Relaxed structures: BaHfAs2

In BaHfAs2, every Hf atom was replaced by Ti or Zr. Each began in the structure of BaHfAs2, and the atoms and the lattice relaxed within its symmetry.

BaHfAs2 (P63/mmc), relaxed in WC (GPAW):
{"group": "P6_3/mmc", "cell": {"a": 4.019, "c": 14.648}, "sites": [["As", "4f", "1/3", "2/3", 0.5993], ["Ba", "2c", "1/3", "2/3", 0.25], ["Hf", "2a", 0, 0, 0]]}

BaHfAs2 (P63/mmc), relaxed in MS-PBEl (VASP):
{"group": "P6_3/mmc", "cell": {"a": 4.063, "c": 14.755}, "sites": [["As", "4f", "1/3", "2/3", 0.5986], ["Ba", "2c", "1/3", "2/3", 0.25], ["Hf", "2a", 0, 0, 0]]}

BaHfAs2 (P63/mmc), relaxed in r2SCAN+SOC (our DFT code):
{"group": "P6_3/mmc", "cell": {"a": 4.062, "c": 14.762}, "sites": [["As", "4f", "1/3", "2/3", 0.5988], ["Ba", "2c", "1/3", "2/3", 0.25], ["Hf", "2a", 0, 0, 0]]}

BaHfAs2 (P63/mmc), relaxed in HSE06 (our DFT code):
{"group": "P6_3/mmc", "cell": {"a": 4.064, "c": 14.728}, "sites": [["As", "4f", "1/3", "2/3", 0.5994], ["Ba", "2c", "1/3", "2/3", 0.25], ["Hf", "2a", 0, 0, 0]]}

BaHfAs2 (P63/mmc), relaxed in optB88-vdW (CP2K):
{"group": "P6_3/mmc", "cell": {"a": 4.101, "c": 14.83}, "sites": [["As", "4f", "1/3", "2/3", 0.5984], ["Ba", "2c", "1/3", "2/3", 0.25], ["Hf", "2a", 0, 0, 0]]}

BaTiAs2 (P63/mmc), relaxed in PBEsol (our DFT code):
{"group": "P6_3/mmc", "cell": {"a": 3.895, "c": 14.357}, "sites": [["As", "4f", "1/3", "2/3", 0.5941], ["Ba", "2c", "1/3", "2/3", 0.25], ["Ti", "2a", 0, 0, 0]]}

BaTiAs2 (P63/mmc), relaxed in WC (GPAW):
{"group": "P6_3/mmc", "cell": {"a": 3.915, "c": 14.368}, "sites": [["As", "4f", "1/3", "2/3", 0.5936], ["Ba", "2c", "1/3", "2/3", 0.25], ["Ti", "2a", 0, 0, 0]]}

BaTiAs2 (P63/mmc), relaxed in MS-PBEl (VASP):
{"group": "P6_3/mmc", "cell": {"a": 3.978, "c": 14.463}, "sites": [["As", "4f", "1/3", "2/3", 0.5935], ["Ba", "2c", "1/3", "2/3", 0.25], ["Ti", "2a", 0, 0, 0]]}

BaTiAs2 (P63/mmc), relaxed in r2SCAN+SOC (our DFT code):
{"group": "P6_3/mmc", "cell": {"a": 3.963, "c": 14.496}, "sites": [["As", "4f", "1/3", "2/3", 0.5935], ["Ba", "2c", "1/3", "2/3", 0.25], ["Ti", "2a", 0, 0, 0]]}

BaTiAs2 (P63/mmc), relaxed in HSE06 (our DFT code):
{"group": "P6_3/mmc", "cell": {"a": 3.943, "c": 14.472}, "sites": [["As", "4f", "1/3", "2/3", 0.5936], ["Ba", "2c", "1/3", "2/3", 0.25], ["Ti", "2a", 0, 0, 0]]}

BaZrAs2 (P63/mmc), relaxed in WC (GPAW):
{"group": "P6_3/mmc", "cell": {"a": 4.032, "c": 14.69}, "sites": [["As", "4f", "1/3", "2/3", 0.6003], ["Ba", "2c", "1/3", "2/3", 0.25], ["Zr", "2a", 0, 0, 0]]}

BaZrAs2 (P63/mmc), relaxed in MS-PBEl (VASP):
{"group": "P6_3/mmc", "cell": {"a": 4.091, "c": 14.823}, "sites": [["As", "4f", "1/3", "2/3", 0.6001], ["Ba", "2c", "1/3", "2/3", 0.25], ["Zr", "2a", 0, 0, 0]]}

BaZrAs2 (P63/mmc), relaxed in r2SCAN+SOC (our DFT code):
{"group": "P6_3/mmc", "cell": {"a": 4.087, "c": 14.816}, "sites": [["As", "4f", "1/3", "2/3", 0.6], ["Ba", "2c", "1/3", "2/3", 0.25], ["Zr", "2a", 0, 0, 0]]}

BaZrAs2 (P63/mmc), relaxed in HSE06 (our DFT code):
{"group": "P6_3/mmc", "cell": {"a": 4.074, "c": 14.771}, "sites": [["As", "4f", "1/3", "2/3", 0.6001], ["Ba", "2c", "1/3", "2/3", 0.25], ["Zr", "2a", 0, 0, 0]]}

BaZrAs2 (P63/mmc), relaxed in optB88-vdW (CP2K):
{"group": "P6_3/mmc", "cell": {"a": 4.125, "c": 14.86}, "sites": [["As", "4f", "1/3", "2/3", 0.5998], ["Ba", "2c", "1/3", "2/3", 0.25], ["Zr", "2a", 0, 0, 0]]}

BaTiAs2 (P63/mmc), held on the lattice of BaHfAs2, relaxed in PBEsol (our DFT code):
{"group": "P6_3/mmc", "cell": {"a": 4.002, "c": 14.61}, "sites": [["As", "4f", "1/3", "2/3", 0.5926], ["Ba", "2c", "1/3", "2/3", 0.25], ["Ti", "2a", 0, 0, 0]]}

BaTiAs2 (P63/mmc), held on the lattice of BaHfAs2, relaxed in WC (GPAW):
{"group": "P6_3/mmc", "cell": {"a": 4.019, "c": 14.648}, "sites": [["As", "4f", "1/3", "2/3", 0.5921], ["Ba", "2c", "1/3", "2/3", 0.25], ["Ti", "2a", 0, 0, 0]]}

BaTiAs2 (P63/mmc), held on the lattice of BaHfAs2, relaxed in MS-PBEl (VASP):
{"group": "P6_3/mmc", "cell": {"a": 4.063, "c": 14.755}, "sites": [["As", "4f", "1/3", "2/3", 0.5922], ["Ba", "2c", "1/3", "2/3", 0.25], ["Ti", "2a", 0, 0, 0]]}

BaTiAs2 (P63/mmc), held on the lattice of BaHfAs2, relaxed in r2SCAN+SOC (our DFT code):
{"group": "P6_3/mmc", "cell": {"a": 4.062, "c": 14.763}, "sites": [["As", "4f", "1/3", "2/3", 0.5923], ["Ba", "2c", "1/3", "2/3", 0.25], ["Ti", "2a", 0, 0, 0]]}

BaTiAs2 (P63/mmc), held on the lattice of BaHfAs2, relaxed in HSE06 (our DFT code):
{"group": "P6_3/mmc", "cell": {"a": 4.064, "c": 14.728}, "sites": [["As", "4f", "1/3", "2/3", 0.592], ["Ba", "2c", "1/3", "2/3", 0.25], ["Ti", "2a", 0, 0, 0]]}
